Relaxed crystal structures

Ti9SnO20 (C2/m), relaxed in HSE06:
{"group": "C2/m", "cell": {"a": 13.553, "b": 6.497, "c": 7.173, "beta": 94.33}, "sites": [["Ti", "2a", 0, 0, 0], ["Ti", "4i", 0.2001, 0, 0.1877], ["Ti", "4i", 0.2074, 0, 0.69], ["Ti", "4i", 0.4011, 0, 0.4038], ["Ti", "4i", 0.3993, 0, 0.908], ["Sn", "2c", 0, 0, 0.5], ["O", "4g", 0, 0.3065, 0], ["O", "4i", 0.0626, 0, 0.2497], ["O", "4i", 0.1389, 0, 0.9453], ["O", "4i", 0.2605, 0, 0.4545], ["O", "4i", 0.3381, 0, 0.1404], ["O", "4i", 0.4613, 0, 0.6533], ["O", "8j", 0.1055, 0.2006, 0.6063], ["O", "8j", 0.1987, 0.3057, 0.1995]]}
